Relaxed point defects in MgZnSe2 (P-4m2)

Each is one defect in a periodic cell, named by the atoms that it adds and removes. Nearby atoms may have rearranged, and its site needn't be the most stable one. Unless it was free, the lattice is the bulk crystal's, which may come from another functional.

Mg in place of one Se atom (Mg13Se23Zn12, charge +2), relaxed in r2SCAN:
48
Lattice="-4.0964 -8.1927 -5.8346 4.0964 -8.1927 5.8346 -8.1927 4.0964 5.8346" pbc="T T T"
Mg -4.076 -7.58 -3.242
Zn -6.426 -5.987 -2.883
Se -6.088 -8.136 -1.574
Se -2.008 -12.333 -1.481
Se -2.098 -8.148 -1.544
Se -6.133 -4.056 -1.514
Se -2.055 -4.021 -1.493
Mg -8.201 -8.175 0.024
Mg -8.19 -4.101 0.022
Mg -4.108 -8.174 0.145
Mg 0.021 -8.229 0.066
Mg -4.11 -4.128 0.054
Mg -0.016 -12.571 0.169
Se -0.043 -10.366 1.492
Se -4.099 -10.256 1.54
Se -8.155 -6.14 1.546
Se -0.033 -6.106 1.5
Se -8.101 -2.022 1.5
Se -4.096 -2.04 1.523
Se -4.135 -6.133 1.607
Se 0.041 -1.897 1.565
Zn -6.15 -10.204 2.902
Zn -2.052 -10.208 2.904
Zn -2.051 -6.127 2.922
Zn -2.106 -2.089 2.907
Zn -10.112 -6.222 2.969
Zn -6.168 -6.184 3.022
Zn -6.096 -2.054 2.968
Zn -9.903 -1.887 3.031
Se -6.063 -12.291 4.237
Se 1.966 -8.178 4.194
Se -2.05 -8.18 4.271
Se -6.176 -4.097 4.333
Se -2.055 -4.073 4.291
Se -6.12 0.028 4.302
Se -6.212 -8.255 4.39
Mg -4.089 -8.163 5.79
Mg -0.018 -8.22 5.795
Mg -4.104 -4.082 5.832
Mg -0.011 -4.059 5.795
Mg -8.158 0.039 5.829
Se -4.12 -6.141 7.343
Se -0.063 -6.141 7.281
Se -4.088 -2.03 7.348
Zn -2.086 -6.156 8.707
Zn -6.186 -6.137 8.661
Zn -6.16 -1.999 8.684
Mg -4.108 -4.212 11.311

Mg in place of one Se atom (Mg13Se23Zn12, charge +4), relaxed in r2SCAN:
48
Lattice="-4.0964 -8.1927 -5.8346 4.0964 -8.1927 5.8346 -8.1927 4.0964 5.8346" pbc="T T T"
Zn -6.889 -6.167 -2.661
Se -2.116 -12.296 -1.699
Se -2.171 -8.121 -1.621
Se -5.989 -4.194 -1.567
Se -2.167 -4.147 -1.611
Se -6.002 -8.11 -1.525
Mg -4.071 -6.147 -1.434
Mg -8.151 -4.119 -0.016
Mg -0.024 -4.077 -0.001
Mg -4.055 -8.454 0.271
Mg -4.065 -3.828 0.257
Se -0.058 -10.314 1.411
Se -4.05 -6.136 1.356
Se -0.008 -6.148 1.425
Se -7.965 -2.013 1.396
Se -8.179 -6.136 1.489
Se -0.039 -1.968 1.467
Se -4.08 -10.487 1.589
Se -4.033 -1.822 1.634
Zn -10.262 -6.166 2.747
Zn -6.196 -10.29 2.842
Zn -1.982 -6.154 2.841
Zn -6.113 -6.127 2.808
Zn -2.021 -10.259 2.852
Zn -1.987 -2.065 2.918
Zn -6.056 -2.009 2.995
Zn -9.462 -2.034 3.157
Se -6.04 -8.209 4.139
Se -2.06 -8.219 4.18
Se 1.96 -8.184 4.151
Se -6.175 -4.121 4.225
Se -2.087 -4.117 4.21
Se -6.07 -12.285 4.262
Se -6.171 0.05 4.313
Mg -8.173 -7.778 5.302
Mg -0.04 -8.185 5.711
Mg -4.066 -8.123 5.746
Mg -0.029 -4.132 5.688
Mg -8.193 -4.096 5.794
Mg -4.122 -4.125 5.758
Mg -4.111 -0.004 5.833
Se -0.173 -6.154 7.236
Se -4.155 -6.147 7.325
Se -4.07 -2.079 7.268
Zn -6.217 -6.111 8.578
Zn -6.125 -2.05 8.57
Zn -2.158 -6.151 8.712
Mg -4.134 -4.466 11.228

Mg in place of one Se atom (Mg13Se23Zn12, charge -2), relaxed in r2SCAN:
48
Lattice="-4.0964 -8.1927 -5.8346 4.0964 -8.1927 5.8346 -8.1927 4.0964 5.8346" pbc="T T T"
Mg -4.085 -7.289 -3.334
Zn -2.001 -10.315 -2.763
Se -1.974 -12.371 -1.452
Se -6.05 -8.175 -1.543
Se -2.066 -8.202 -1.49
Se -6.249 -3.981 -1.39
Se -1.966 -3.948 -1.404
Mg -0.026 -8.333 0.045
Mg -8.089 -8.162 0.021
Mg -4.107 -4.097 -0.032
Mg -4.07 -8.258 0.083
Mg -8.277 -4.039 0.116
Mg -0.014 -13.184 0.562
Se -0.08 -10.528 1.435
Se -0.018 -6.118 1.444
Se -4.131 -6.15 1.541
Se -4.03 -2.056 1.546
Se -4.118 -10.307 1.563
Se -8.172 -6.147 1.593
Se -8.013 -1.979 1.584
Se 0.068 -1.776 1.554
Zn -1.985 -13.855 2.48
Zn -10.3 -1.599 2.552
Zn 1.916 -10.294 2.839
Zn -2.031 -10.27 2.928
Zn -2.042 -6.123 2.862
Zn 1.992 -6.105 2.904
Zn -1.999 -2.031 2.93
Zn -6.151 -10.265 2.998
Zn -6.141 -6.249 3.038
Zn -6.036 -2.068 2.983
Se 1.903 -8.236 4.131
Se -6.096 -12.404 4.24
Se -2.049 -8.169 4.235
Se -2.039 -4.09 4.271
Se -6.248 -8.283 4.432
Se -6.134 -4.131 4.365
Se -6.081 -0.006 4.37
Mg -8.256 -11.865 5.456
Mg -4.091 -8.226 5.779
Mg -0.013 -8.213 5.806
Mg 0.018 -4.136 5.798
Mg -4.063 -4.104 5.86
Mg -8.129 0.169 5.903
Se -4.173 -6.18 7.334
Se -0.166 -6.177 7.292
Se -4.087 -2.044 7.368
Zn -2.124 -6.229 8.704

Mg in place of one Se atom (Mg13Se23Zn12, charge -4), relaxed in r2SCAN:
48
Lattice="-4.0964 -8.1927 -5.8346 4.0964 -8.1927 5.8346 -8.1927 4.0964 5.8346" pbc="T T T"
Mg -4.153 -7.201 -2.602
Se -2.038 -12.259 -1.704
Se -2.036 -4.066 -1.519
Se -2.134 -8.346 -1.385
Se -6.119 -4.12 -1.41
Se -6.033 -8.452 -1.265
Mg -0.041 -12.274 -0.015
Mg -8.186 -8.187 0.038
Mg -4.039 -4.052 -0.027
Mg -8.202 -3.968 -0.024
Mg -0.063 -3.997 -0.016
Mg -0.077 -15.883 0.156
Mg -3.761 -12.515 0.18
Mg -4.035 -8.446 0.317
Se -0.053 -10.093 1.499
Se -4.004 -6.158 1.511
Se -8.191 -6.076 1.484
Se -0.031 -6.08 1.51
Se -0.033 -1.946 1.472
Zn -1.282 -13.91 1.55
Se -8.179 -2.067 1.631
Se -3.98 -2.093 1.635
Se -4.084 -10.474 1.739
Zn -10.295 -6.127 2.839
Zn -6.101 -6.124 2.831
Zn 2.01 -6.194 2.935
Zn -6.117 -2.04 2.868
Zn -6.218 -10.345 3.043
Zn 1.935 -10.262 2.972
Zn -2.013 -6.207 3.011
Zn -1.926 -2.183 3.026
Zn -1.965 -10.341 3.065
Se -6.159 -8.139 4.179
Se 2.001 -8.198 4.305
Se -6.106 -4.104 4.3
Se -6.256 -12.394 4.372
Se -2.095 -8.227 4.398
Se -1.89 -4.207 4.444
Se -6.143 -0.036 4.367
Mg -4.041 -4.155 5.838
Mg -8.201 -4.008 5.8
Mg -4.254 -8.292 5.913
Mg 0.011 -8.215 5.911
Zn -6.982 -9.78 7.411
Se -4.205 -6.172 7.364
Se -4.118 -2.096 7.361
Se -0.071 -6.295 7.493
Zn -2.118 -6.181 8.735

Mg in place of one Se atom (Mg13Se23Zn12, charge +3, atomic moments summing to 0.3 μB), relaxed in r2SCAN:
48
Lattice="-4.0964 -8.1927 -5.8346 4.0964 -8.1927 5.8346 -8.1927 4.0964 5.8346" pbc="T T T"
Mg -4.09 -7.744 -3.173
Zn -6.666 -6.034 -2.674
Se -2.09 -12.318 -1.56
Se -6.094 -8.167 -1.559
Se -2.094 -8.171 -1.538
Se -6.128 -4.058 -1.506
Se -2.044 -4.016 -1.491
Mg -8.226 -8.187 0.046
Mg -8.179 -4.079 0.045
Mg 0.041 -8.199 0.101
Mg -4.097 -4.128 0.05
Mg -4.106 -8.158 0.181
Se -4.102 -10.257 1.536
Se -0.06 -10.312 1.534
Se -8.133 -6.134 1.536
Se -0.033 -6.105 1.525
Se -8.095 -2.01 1.517
Se -4.103 -2.045 1.514
Se -4.106 -6.11 1.603
Se 0.017 -1.938 1.557
Zn -6.156 -10.222 2.878
Zn -2.098 -10.201 2.926
Zn -10.11 -6.225 2.902
Zn -2.049 -6.133 2.946
Zn -2.148 -2.14 2.901
Zn -6.131 -6.138 2.991
Zn -6.079 -2.048 2.965
Zn -9.712 -1.931 3.214
Se -6.036 -12.282 4.239
Se 1.961 -8.176 4.201
Se -6.122 -8.228 4.312
Se -2.054 -8.183 4.288
Se -6.19 -4.083 4.333
Se -2.062 -4.086 4.308
Se -6.117 0.038 4.299
Mg -8.205 -8.03 5.65
Mg -0.021 -8.235 5.795
Mg -4.074 -8.144 5.826
Mg -4.118 -4.085 5.821
Mg -0.028 -4.055 5.814
Mg -8.149 -0.003 5.831
Se -0.064 -6.154 7.273
Se -4.083 -2.044 7.344
Se -4.122 -6.122 7.356
Zn -6.175 -6.132 8.661
Zn -2.081 -6.149 8.696
Zn -6.137 -2.033 8.658
Mg -4.096 -4.434 11.201

Mg in place of one Se atom (Mg13Se23Zn12, charge +1, atomic moments summing to 0.5 μB), relaxed in r2SCAN:
48
Lattice="-4.0964 -8.1927 -5.8346 4.0964 -8.1927 5.8346 -8.1927 4.0964 5.8346" pbc="T T T"
Mg -4 -7.489 -3.202
Se -6.064 -8.089 -1.614
Se -6.143 -4.128 -1.587
Se -2.061 -8.166 -1.492
Se -2.008 -4.047 -1.498
Se -1.997 -12.34 -1.42
Mg -8.133 -8.151 0.004
Mg -8.148 -4.116 0.008
Mg -4.116 -4.136 -0.014
Mg -4.103 -8.207 0.12
Mg 0.02 -8.234 0.075
Mg -0.077 -12.729 0.399
Se -0.057 -10.375 1.512
Se -0.018 -6.1 1.518
Se -4.059 -2.056 1.5
Se -7.993 -2.03 1.478
Se -4.133 -10.266 1.561
Se -8.16 -6.143 1.575
Se -4.162 -6.141 1.589
Se 0.063 -1.865 1.596
Zn -2.087 -14.096 2.489
Zn -10.042 -1.808 2.717
Zn 1.974 -10.253 2.87
Zn -2.07 -10.237 2.932
Zn -2.071 -6.113 2.895
Zn -2.089 -2.029 2.932
Zn -6.161 -10.188 2.952
Zn -6.042 -2.065 2.97
Zn -10.091 -6.202 3.066
Zn -6.178 -6.211 3.057
Se -2.088 -8.167 4.249
Se 1.923 -8.167 4.204
Se -6.097 -12.287 4.289
Se -2.075 -4.059 4.274
Se -6.094 0.016 4.326
Se -6.155 -4.104 4.355
Se -6.279 -8.269 4.474
Mg -4.105 -8.17 5.801
Mg -0.077 -8.203 5.806
Mg -0.046 -4.068 5.794
Mg -8.143 0.046 5.845
Mg -4.091 -4.078 5.858
Se -0.163 -6.133 7.276
Se -4.149 -6.139 7.369
Se -4.083 -2.01 7.359
Zn -2.117 -6.157 8.747
Zn -6.151 -1.967 8.714
Mg -4.165 -4.288 11.31

Mg in place of one Se atom (Mg13Se23Zn12, charge -1, atomic moments summing to 0.3 μB), relaxed in r2SCAN:
48
Lattice="-4.0964 -8.1927 -5.8346 4.0964 -8.1927 5.8346 -8.1927 4.0964 5.8346" pbc="T T T"
Mg -4.033 -7.282 -3.168
Zn -1.975 -10.296 -2.752
Se -6.05 -8.159 -1.54
Se -2.083 -8.195 -1.467
Se -6.187 -4.117 -1.514
Se -1.975 -4.017 -1.455
Se -1.969 -12.358 -1.424
Mg -8.106 -8.148 0.025
Mg -8.186 -4.078 0.045
Mg -4.104 -4.115 -0.039
Mg -4.086 -8.271 0.129
Mg -0.018 -8.293 0.063
Mg 0.002 -13.067 0.544
Se -0.064 -10.485 1.463
Se -0.006 -6.099 1.472
Se -4.024 -2.062 1.53
Se -7.945 -2 1.501
Se -4.125 -10.324 1.58
Se -4.141 -6.152 1.56
Se -8.175 -6.136 1.6
Se 0.07 -1.757 1.558
Zn -2.054 -14 2.304
Zn -10.208 -1.615 2.404
Zn -2.036 -10.299 2.938
Zn 1.923 -10.282 2.886
Zn -2.045 -6.125 2.867
Zn 2.017 -6.086 2.911
Zn -2.012 -2.018 2.933
Zn -6.156 -10.244 2.988
Zn -6.152 -6.231 3.045
Zn -6.023 -2.057 2.985
Se -2.061 -8.186 4.218
Se 1.917 -8.204 4.187
Se -6.116 -12.347 4.293
Se -2.056 -4.08 4.26
Se -6.256 -8.277 4.446
Se -6.145 -4.117 4.364
Se -6.088 0.009 4.364
Mg -4.084 -8.192 5.775
Mg -0.056 -8.217 5.808
Mg -0.013 -4.116 5.784
Mg -4.074 -4.094 5.862
Mg -8.149 0.15 5.882
Se -0.245 -6.162 7.273
Se -4.189 -6.161 7.356
Se -4.087 -2.03 7.371
Zn -2.168 -6.181 8.754
Mg -4.177 -3.835 11.405

Mg in place of one Se atom (Mg13Se23Zn12, charge -3, atomic moments summing to 0.4 μB), loosely relaxed in r2SCAN:
48
Lattice="-4.0964 -8.1927 -5.8346 4.0964 -8.1927 5.8346 -8.1927 4.0964 5.8346" pbc="T T T"
Zn -2.104 -10.215 -2.991
Mg -4.173 -7.235 -2.561
Se -2.053 -12.242 -1.668
Se -2.053 -4.106 -1.586
Se -6.063 -4.201 -1.508
Se -2.142 -8.361 -1.361
Se -6.04 -8.47 -1.246
Mg -8.136 -4.019 -0.071
Mg -0.03 -12.298 -0.002
Mg -8.2 -8.186 0.045
Mg -4.031 -4.065 -0.032
Mg -0.078 -4.012 -0.048
Mg -3.896 -12.477 0.112
Mg -0.07 -15.911 0.229
Mg -4.041 -8.472 0.341
Se -0.009 -10.122 1.515
Se -4.026 -6.174 1.507
Se -8.198 -6.089 1.492
Se -0.02 -6.085 1.508
Se -8.143 -2.074 1.548
Se -0.051 -1.948 1.472
Zn -1.368 -13.908 1.616
Se -4.003 -2.091 1.605
Se -4.075 -10.493 1.759
Zn -6.116 -6.121 2.836
Zn 2.015 -6.165 2.938
Zn -6.125 -2.042 2.873
Zn -6.203 -10.314 3.031
Zn 1.972 -10.224 2.999
Zn -2.02 -6.215 2.967
Zn -1.967 -2.164 3.013
Zn -1.94 -10.346 3.051
Se -6.153 -8.129 4.205
Se -6.119 -4.101 4.302
Se -6.147 -0.023 4.35
Se -6.251 -12.334 4.409
Se -2.065 -8.238 4.369
Se 2.024 -8.158 4.353
Se -1.947 -4.209 4.396
Mg -4.063 -4.131 5.84
Mg -8.2 -4.03 5.816
Mg -4.192 -8.25 5.885
Mg -0.002 -8.19 5.926
Se -4.186 -6.148 7.379
Se -4.12 -2.083 7.381
Zn -6.872 -9.823 7.455
Se -0.075 -6.244 7.492
Zn -2.125 -6.142 8.758

Zn in place of one Se atom (Mg12Se23Zn13, charge +4), relaxed in r2SCAN:
48
Lattice="-4.0964 -8.1927 -5.8346 4.0964 -8.1927 5.8346 -8.1927 4.0964 5.8346" pbc="T T T"
Zn -4.1 -8.521 -2.694
Zn -6.724 -6.005 -2.639
Se -2.109 -12.297 -1.598
Se -6.123 -8.141 -1.571
Se -2.071 -8.15 -1.561
Se -6.13 -4.036 -1.524
Se -2.04 -3.995 -1.497
Mg -4.112 -12.206 -0.015
Mg -4.104 -4.093 0.017
Mg -8.167 -4.036 0.037
Mg 0.104 -8.21 0.2
Mg -4.107 -8.066 0.251
Se -4.106 -10.21 1.511
Se -8.08 -6.114 1.493
Se -8.114 -1.979 1.508
Se -4.159 -2.02 1.488
Se -0.004 -1.987 1.48
Se -0.071 -10.332 1.559
Se -0.032 -6.104 1.552
Se -4.077 -6.021 1.62
Zn -10.044 -6.281 2.812
Zn -6.146 -10.204 2.866
Zn -2.132 -10.179 2.925
Zn -2.263 -2.229 2.87
Zn -6.097 -6.103 2.986
Zn -2.04 -6.13 2.974
Zn -6.114 -2.017 2.965
Zn -9.675 -1.903 3.237
Se -6.019 -12.245 4.239
Se 1.949 -8.164 4.21
Se -6.084 -8.197 4.276
Se -2.061 -8.174 4.291
Se -6.222 -4.054 4.333
Se -2.059 -4.084 4.33
Se -6.095 0.079 4.281
Mg -8.191 -7.818 5.482
Mg -0.031 -8.201 5.791
Mg -4.07 -8.106 5.835
Mg -4.136 -4.077 5.812
Mg -8.133 -0.109 5.768
Mg -4.182 -0.017 5.933
Se -0.04 -6.12 7.252
Se -4.115 -6.093 7.371
Se -4.082 -2.057 7.359
Zn -6.172 -6.109 8.656
Zn -2.048 -6.094 8.67
Zn -6.126 -2.043 8.665
Mg -4.09 -4.577 11.07

Zn in place of one Se atom (Mg12Se23Zn13, charge -2), relaxed in r2SCAN:
48
Lattice="-4.0964 -8.1927 -5.8346 4.0964 -8.1927 5.8346 -8.1927 4.0964 5.8346" pbc="T T T"
Zn -4.057 -6.169 -3.896
Zn -6.194 -6.073 -3.031
Zn -2.067 -10.166 -2.879
Se -2.119 -12.29 -1.612
Se -6.21 -8.229 -1.458
Se -1.911 -8.266 -1.366
Se -1.952 -4.066 -1.377
Se -6.276 -4.042 -1.42
Mg -4.09 -8.202 -0.062
Mg -4.123 -4.112 -0.061
Mg 0.09 -8.405 0.135
Mg -8.18 -8.221 0.087
Mg -8.278 -4.042 0.111
Mg 0.043 -3.948 0.142
Se -0.021 -10.59 1.5
Se -4.101 -10.265 1.489
Se -4.092 -6.157 1.497
Se 0.005 -6.179 1.484
Se -4.046 -2.08 1.543
Se 0.027 -1.755 1.508
Se -8.187 -6.141 1.58
Se -8.055 -2.028 1.643
Zn 1.98 -10.363 2.935
Zn -6.105 -10.296 2.932
Zn -2.059 -10.325 2.904
Zn -6.104 -6.171 2.93
Zn -2.036 -6.169 2.878
Zn 1.996 -6.192 2.936
Zn -1.997 -1.993 2.924
Zn -10.187 -2.077 2.959
Zn -6.039 -2.068 2.987
Se 1.956 -8.266 4.246
Se -6.142 -12.348 4.291
Se -6.115 -8.226 4.281
Se -2.063 -8.224 4.256
Se -2.026 -4.109 4.257
Se -6.09 -4.144 4.362
Se -6.133 -0.017 4.396
Mg -8.239 -11.833 5.688
Mg -8.25 -8.707 5.695
Mg -0.035 -8.222 5.84
Mg -0.001 -4.15 5.83
Mg -4.093 -8.262 5.852
Mg -4.029 -4.131 5.856
Se -4.16 -6.192 7.365
Se -0.17 -6.182 7.351
Se -4.1 -2.102 7.413
Zn -2.135 -6.209 8.779

Zn in place of one Se atom (Mg12Se23Zn13, charge -4), loosely relaxed in r2SCAN:
48
Lattice="-4.0964 -8.1927 -5.8346 4.0964 -8.1927 5.8346 -8.1927 4.0964 5.8346" pbc="T T T"
Zn -4.224 -6.725 -3.583
Zn -2.009 -10.276 -2.851
Se -6.109 -8.259 -1.56
Se -1.972 -8.222 -1.575
Se -1.932 -12.344 -1.54
Se -1.965 -3.895 -1.408
Se -6.298 -3.85 -1.355
Mg -4.035 -8.24 -0.137
Mg -4.11 -4.121 -0.114
Mg -3.923 -12.363 0.044
Mg -8.093 -8.229 -0.042
Mg -0.069 -16.229 0.076
Mg -8.344 -4.01 0.106
Mg -0.022 -12.895 0.41
Se -4.05 -6.175 1.441
Se -0.055 -10.299 1.496
Se -4.114 -10.238 1.511
Se -8.162 -6.166 1.483
Se 0.014 -6.234 1.482
Se -3.989 -2.102 1.52
Se 0.092 -2.132 1.504
Se -8.079 -2.005 1.634
Zn -1.932 -13.383 2.291
Zn -10.478 -1.254 2.311
Zn -6.147 -10.263 2.942
Zn -2.059 -10.163 2.919
Zn 1.926 -10.179 2.908
Zn -6.097 -6.243 2.874
Zn -2.026 -6.149 2.882
Zn 2.044 -6.144 2.921
Zn -6.016 -2.091 2.902
Zn -1.926 -2.062 2.928
Se -6.222 -12.349 4.298
Se -6.237 -8.232 4.313
Se 1.98 -8.175 4.29
Se -2.104 -8.131 4.333
Se -6.061 -4.161 4.29
Se -1.934 -4.138 4.305
Se -6.101 -0.05 4.326
Mg -8.184 -4.218 5.776
Mg -4.011 -4.13 5.801
Mg -4.214 -8.259 5.859
Mg -0.021 -8.193 5.872
Mg -8.134 -0.047 5.859
Se -4.196 -6.149 7.347
Se -4.095 -2.089 7.331
Se -0.176 -6.178 7.378
Zn -2.157 -6.195 8.745

Zn in place of one Se atom (Mg12Se23Zn13, charge +3, atomic moments summing to 0.4 μB), relaxed in r2SCAN:
48
Lattice="-4.0964 -8.1927 -5.8346 4.0964 -8.1927 5.8346 -8.1927 4.0964 5.8346" pbc="T T T"
Zn -4.077 -7.833 -3.147
Zn -6.622 -6.079 -2.677
Se -2.087 -12.328 -1.553
Se -6.073 -8.199 -1.58
Se -2.104 -8.211 -1.55
Se -6.124 -4.076 -1.53
Se -2.062 -4.048 -1.526
Mg -4.123 -12.251 -0.008
Mg -8.177 -4.081 0.021
Mg -4.1 -4.123 0.032
Mg 0.044 -8.153 0.11
Mg -4.105 -8.163 0.162
Se -4.108 -10.254 1.536
Se -8.133 -6.135 1.523
Se -0.03 -6.072 1.534
Se -4.117 -2.052 1.513
Se -8.128 -2.018 1.506
Se -0.041 -10.257 1.556
Se -4.085 -6.11 1.581
Se 0.003 -1.976 1.585
Zn -6.163 -10.232 2.882
Zn -2.105 -10.207 2.923
Zn -10.119 -6.255 2.881
Zn -2.166 -2.181 2.906
Zn -6.111 -6.125 2.955
Zn -2.045 -6.149 2.955
Zn -6.111 -2.04 2.952
Zn -9.774 -1.988 3.189
Se 1.997 -8.174 4.244
Se -6.079 -12.27 4.273
Se -6.097 -8.211 4.286
Se -2.047 -8.195 4.295
Se -6.204 -4.079 4.319
Se -2.069 -4.11 4.326
Se -6.113 0.04 4.288
Mg -8.183 -7.839 5.556
Mg -0.014 -8.227 5.806
Mg -4.068 -8.14 5.832
Mg -4.134 -4.088 5.819
Mg -8.162 -0.001 5.785
Mg -4.134 0.002 5.877
Se -0.051 -6.151 7.292
Se -4.088 -2.047 7.344
Se -4.108 -6.118 7.359
Zn -6.136 -6.124 8.689
Zn -2.077 -6.128 8.715
Zn -6.136 -2.054 8.669
Mg -4.097 -4.316 11.37

Zn in place of one Se atom (Mg12Se23Zn13, charge -1, atomic moments summing to 0.4 μB), relaxed in r2SCAN:
48
Lattice="-4.0964 -8.1927 -5.8346 4.0964 -8.1927 5.8346 -8.1927 4.0964 5.8346" pbc="T T T"
Zn -4.03 -6.169 -3.828
Zn -6.29 -6.116 -3.195
Zn -2.021 -10.189 -2.874
Se -2.106 -12.307 -1.576
Se -6.161 -8.17 -1.538
Se -6.211 -4.135 -1.513
Se -1.922 -8.252 -1.4
Se -1.954 -4.101 -1.402
Mg -0.071 -16.095 -0.043
Mg -0.087 -12.632 -0.041
Mg -8.143 -8.203 0.036
Mg -4.083 -8.201 -0.049
Mg -4.11 -4.131 -0.04
Mg 0.081 -8.361 0.116
Mg -8.204 -4.092 0.053
Mg 0.05 -3.997 0.121
Se -0.016 -10.513 1.545
Se -4.117 -10.259 1.505
Se -4.11 -6.171 1.523
Se 0.003 -6.181 1.51
Se -4.038 -2.081 1.53
Se 0.047 -1.831 1.535
Se -8.171 -6.157 1.569
Se -8.009 -2.061 1.579
Zn -6.132 -10.272 2.932
Zn -2.08 -10.321 2.925
Zn -2.048 -6.17 2.888
Zn 2.019 -6.179 2.913
Zn -10.089 -2.09 2.898
Zn -2.001 -2.003 2.924
Zn 2 -10.343 2.98
Zn -6.125 -6.181 2.957
Zn -6.027 -2.067 2.983
Se -6.165 -12.299 4.34
Se -6.16 -8.24 4.336
Se -2.083 -8.229 4.261
Se 1.976 -8.228 4.283
Se -2.046 -4.1 4.255
Se -6.098 -4.138 4.357
Se -6.122 -0.015 4.381
Mg -0.06 -8.227 5.832
Mg -0.032 -4.122 5.821
Mg -4.1 -8.241 5.863
Mg -4.044 -4.13 5.858
Se -0.248 -6.167 7.322
Se -4.173 -6.178 7.389
Se -4.095 -2.08 7.386
Zn -2.174 -6.174 8.825

Zn in place of one Se atom (Mg12Se23Zn13, charge -3, atomic moments summing to 0.4 μB), loosely relaxed in r2SCAN:
48
Lattice="-4.0964 -8.1927 -5.8346 4.0964 -8.1927 5.8346 -8.1927 4.0964 5.8346" pbc="T T T"
Zn -4.225 -6.729 -3.981
Zn -1.995 -10.267 -2.828
Se -2.005 -8.17 -1.597
Se -6.063 -8.142 -1.612
Se -1.945 -12.336 -1.478
Se -6.254 -3.907 -1.375
Se -1.993 -3.947 -1.418
Mg -8.051 -8.192 -0.067
Mg -4.041 -8.223 -0.101
Mg -4.02 -12.314 0.002
Mg -4.106 -4.088 -0.034
Mg -0.056 -0.14 -0.01
Mg -8.302 -4.029 0.104
Mg -0.025 -12.724 0.441
Se -0.067 -10.286 1.508
Se -4.11 -10.23 1.53
Se -8.157 -6.167 1.516
Se -4.075 -6.167 1.493
Se 0.019 -6.248 1.516
Se 0.103 -2.245 1.544
Se -3.986 -2.056 1.538
Se -8.077 -1.997 1.607
Zn -1.967 -13.52 2.331
Zn -10.459 -1.418 2.401
Zn -6.155 -10.251 2.949
Zn 1.925 -10.21 2.914
Zn -6.12 -6.229 2.927
Zn -2.035 -6.125 2.893
Zn -6.025 -2.07 2.906
Zn -1.92 -1.999 2.94
Zn -2.062 -10.175 2.953
Se -6.179 -12.35 4.284
Se 1.99 -8.193 4.261
Se -2.073 -8.126 4.331
Se -6.094 -4.137 4.303
Se -2.001 -4.094 4.298
Se -6.087 -0.033 4.32
Se -6.233 -8.239 4.368
Mg -4.153 -8.233 5.847
Mg -8.221 -4.195 5.773
Mg -4.051 -4.115 5.832
Mg -8.136 -0.113 5.837
Mg 0.01 -8.171 5.867
Se -0.177 -6.135 7.347
Se -4.085 -2.049 7.334
Se -4.2 -6.151 7.361
Zn -2.147 -6.188 8.734
Zn -6.128 -2.024 8.767

One interstitial Zn atom (Mg24Se48Zn25, charge +2), loosely relaxed in r2SCAN:
97
Lattice="0 8.1927 11.6693 8.1927 -12.2891 0 8.1927 12.2891 0" pbc="T T T"
Mg 8.081 -8.092 0.005
Mg 4.117 -4.134 0.023
Mg 8.189 -4.093 0.02
Mg 12.302 -4.091 0.022
Mg 4.218 -0.128 0.007
Mg 16.278 -0.127 0.004
Zn 2.057 2.03 0.017
Mg 4.215 4.2 0.009
Mg 8.183 8.155 0.023
Se 8.243 -10.25 1.487
Se 8.206 -2.052 1.545
Se 12.29 -2.05 1.547
Se 4.061 2.039 1.487
Se 8.229 2.032 1.505
Se 12.272 2.033 1.507
Se 8.205 6.113 1.548
Se 12.289 6.113 1.548
Se 8.187 -6.123 1.567
Se 4.111 -2.103 1.571
Se 4.113 6.168 1.571
Se 8.193 10.188 1.57
Zn 6.124 -6.14 2.937
Zn 10.245 -6.136 2.926
Zn 6.178 -2.096 2.933
Zn 10.246 -2.054 2.93
Zn 10.251 2.042 2.942
Zn 10.247 6.122 2.937
Zn 6.178 6.151 2.938
Zn 6.129 10.203 2.933
Zn 10.248 10.186 2.947
Zn 6.369 2.033 3.049
Zn 14.147 2.037 3.037
Zn 2.058 2.037 3.076
Se 6.146 -4.118 4.337
Se 10.247 -4.103 4.314
Se 2.054 -0.039 4.325
Se 6.142 -0.026 4.308
Se 10.247 -0.007 4.307
Se 2.054 4.114 4.331
Se 6.149 4.089 4.317
Se 10.247 4.073 4.319
Se 14.347 4.089 4.317
Se 6.154 8.175 4.334
Se 10.246 8.156 4.329
Se 6.163 12.27 4.307
Mg 8.204 -4.11 5.828
Mg 8.205 -0.019 5.825
Mg 12.291 -0.018 5.824
Mg 8.209 4.069 5.848
Mg 12.285 4.068 5.847
Mg 4.096 8.18 5.827
Mg 4.102 -0.007 5.857
Mg 4.107 4.085 5.852
Mg 8.203 8.171 5.852
Mg 12.286 8.17 5.852
Mg 8.199 12.282 5.86
Mg 8.193 16.375 5.854
Se 8.182 -6.145 7.38
Se 8.175 -2.061 7.354
Se 4.104 2.045 7.37
Se 8.2 2.011 7.373
Se 12.298 2.01 7.375
Se 4.119 6.144 7.378
Se 8.205 6.113 7.36
Se 12.288 6.112 7.361
Se 4.134 10.229 7.353
Se 8.204 10.226 7.363
Se 12.289 10.226 7.36
Se 8.197 14.335 7.373
Zn 10.253 -2.052 8.599
Zn 2.055 5.918 8.632
Zn 6.126 -2.067 8.742
Zn 10.248 2.171 8.682
Zn 10.245 6.133 8.748
Zn 10.246 10.227 8.748
Zn 10.247 14.304 8.746
Zn 6.147 2.048 8.751
Zn 6.185 6.094 8.755
Zn 14.307 6.099 8.758
Zn 6.177 10.22 8.752
Zn 6.156 14.338 8.758
Se 6.113 -0.012 10.113
Se 6.19 8.162 10.114
Se 10.248 8.175 10.126
Se 14.305 8.167 10.112
Se 6.186 12.277 10.118
Se 10.246 12.271 10.132
Se 10.247 -0.044 10.192
Se 6.153 4.071 10.153
Se 10.247 4.093 10.171
Se 14.34 4.074 10.155
Se 2.057 8.24 10.188
Se 10.247 16.34 10.174
Mg 8.22 8.161 11.662
Mg 12.275 8.162 11.662
Mg 8.216 12.288 11.664
Mg 12.276 12.289 11.663
